Relaxed structures from a DFT study of gaseous Te(SiMe3); name: (trimethylsilyl)tellurium

They can include metastable forms and fragments. An ion may have rearranged or come apart. Learned potentials proposed many of the starting structures.

The neutral form of Te(SiMe3) (3 C, 9 H, 1 Si and 1 Te atoms, doublet), relaxed in ωB97X-D3(BJ):
14
pbc="F F F"
Te -1.228 2.591 0.367
C 1.149 0.596 -1.223
Si -0.186 0.358 0.066
C 0.55 -0.218 1.684
C -1.471 -0.861 -0.528
H 1.659 -0.364 -1.41
H 0.728 0.95 -2.176
H 1.905 1.323 -0.888
H 1.314 0.488 2.04
H 1.02 -1.209 1.56
H -0.223 -0.303 2.463
H -1.019 -1.857 -0.67
H -2.29 -0.96 0.201
H -1.907 -0.536 -1.485

The cation of Te(SiMe3) (3 C, 9 H, 1 Si and 1 Te atoms, charge +1, triplet), relaxed in ωB97X-D3(BJ):
14
pbc="F F F"
Te -1.249 2.522 0.4
C 1.18 0.592 -1.244
Si -0.102 0.207 0.033
C 0.551 -0.194 1.717
C -1.507 -0.85 -0.545
H 1.722 -0.344 -1.467
H 0.739 0.949 -2.187
H 1.919 1.325 -0.89
H 1.292 0.541 2.066
H 1.058 -1.172 1.655
H -0.249 -0.284 2.467
H -1.108 -1.863 -0.729
H -2.302 -0.94 0.211
H -1.943 -0.49 -1.488

The anion of Te(SiMe3) (3 C, 9 H, 1 Si and 1 Te atoms, charge -1, singlet), relaxed in ωB97X-D3(BJ):
14
pbc="F F F"
Te -1.862 -2.289 0.357
C 0.769 -0.607 -1.45
Si -0.354 -0.436 0.068
C 0.821 -0.188 1.534
C -1.239 1.226 -0.151
H 1.376 -1.524 -1.372
H 0.159 -0.69 -2.364
H 1.448 0.259 -1.555
H 0.244 -0.013 2.457
H 1.5 0.67 1.373
H 1.429 -1.094 1.69
H -1.899 1.19 -1.033
H -1.869 1.439 0.728
H -0.52 2.057 -0.281
